Relaxed crystal structures

NaMn2O4 (Imma), relaxed in r2SCAN+U:
{"group": "Imma", "cell": {"a": 5.821, "b": 5.904, "c": 9.099}, "sites": [["Na", "4e", 0, 0.25, 0.8859], ["Mn", "4b", 0, 0, 0.5], ["Mn", "4c", 0.25, 0.25, 0.25], ["O", "8h", 0, 0.4593, 0.2544], ["O", "8i", 0.2156, 0.25, 0.4635]]}

Li3Mn2O5 (P-1), relaxed in r2SCAN+U:
{"group": "P-1", "cell": {"a": 4.956, "b": 5.815, "c": 6.517, "alpha": 103, "beta": 82.63, "gamma": 73.46}, "sites": [["Mn", "1a", 0, 0, 0], ["Mn", "1c", 0, 0.5, 0], ["Mn", "2i", 0.2033, 0.0974, 0.5961], ["Li", "2i", 0.4114, 0.2152, 0.2036], ["Li", "2i", 0.6, 0.306, 0.8013], ["Li", "2i", 0.7963, 0.411, 0.4057], ["O", "2i", 0.0817, 0.0539, 0.3275], ["O", "2i", 0.2921, 0.121, 0.8805], ["O", "2i", 0.4959, 0.2227, 0.5048], ["O", "2i", 0.7339, 0.3348, 0.087], ["O", "2i", 0.9301, 0.4239, 0.7066]]}

Li2Mn2O5 (P-1), relaxed in r2SCAN+U:
{"group": "P-1", "cell": {"a": 5.086, "b": 5.738, "c": 6.181, "alpha": 103.53, "beta": 84.11, "gamma": 72.37}, "sites": [["Mn", "1a", 0, 0, 0], ["Mn", "1c", 0, 0.5, 0], ["Mn", "2i", 0.2132, 0.0989, 0.5908], ["Li", "2i", 0.6014, 0.3305, 0.8058], ["Li", "2i", 0.7835, 0.4192, 0.415], ["O", "2i", 0.0577, 0.0473, 0.3108], ["O", "2i", 0.2588, 0.156, 0.8984], ["O", "2i", 0.4974, 0.2223, 0.5141], ["O", "2i", 0.746, 0.3398, 0.0833], ["O", "2i", 0.9409, 0.4226, 0.699]]}

Li5Mn4O10 (P1), relaxed in r2SCAN+U:
{"group": "P1", "cell": {"a": 4.94, "b": 7.668, "c": 5.107, "alpha": 110.51, "beta": 100.68, "gamma": 69.63}, "sites": [["Mn", "1a", 0.4, 0.2, 0], ["Mn", "1a", 0.7938, 0.3954, -0.0102], ["Mn", "1a", 0.1961, 0.6099, -0.0128], ["Mn", "1a", 0.5931, 0.8069, -0.0165], ["Li", "1a", -0.0075, 0.0053, -0.0103], ["Li", "1a", 0.6987, 0.116, 0.479], ["Li", "1a", 0.0695, 0.302, 0.4864], ["Li", "1a", 0.9101, 0.7039, 0.4956], ["Li", "1a", 0.2837, 0.9081, 0.4942], ["O", "1a", 0.3649, 0.0495, 0.2123], ["O", "1a", 0.0526, 0.166, 0.7571], ["O", "1a", 0.7236, 0.2429, 0.2184], ["O", "1a", 0.4413, 0.352, 0.7827], ["O", "1a", 0.1361, 0.4479, 0.1978], ["O", "1a", 0.8638, 0.5781, 0.7629], ["O", "1a", 0.5418, 0.6587, 0.1972], ["O", "1a", 0.2604, 0.7478, 0.7796], ["O", "1a", 0.9443, 0.8329, 0.2164], ["O", "1a", 0.6182, 0.9552, 0.7682]]}
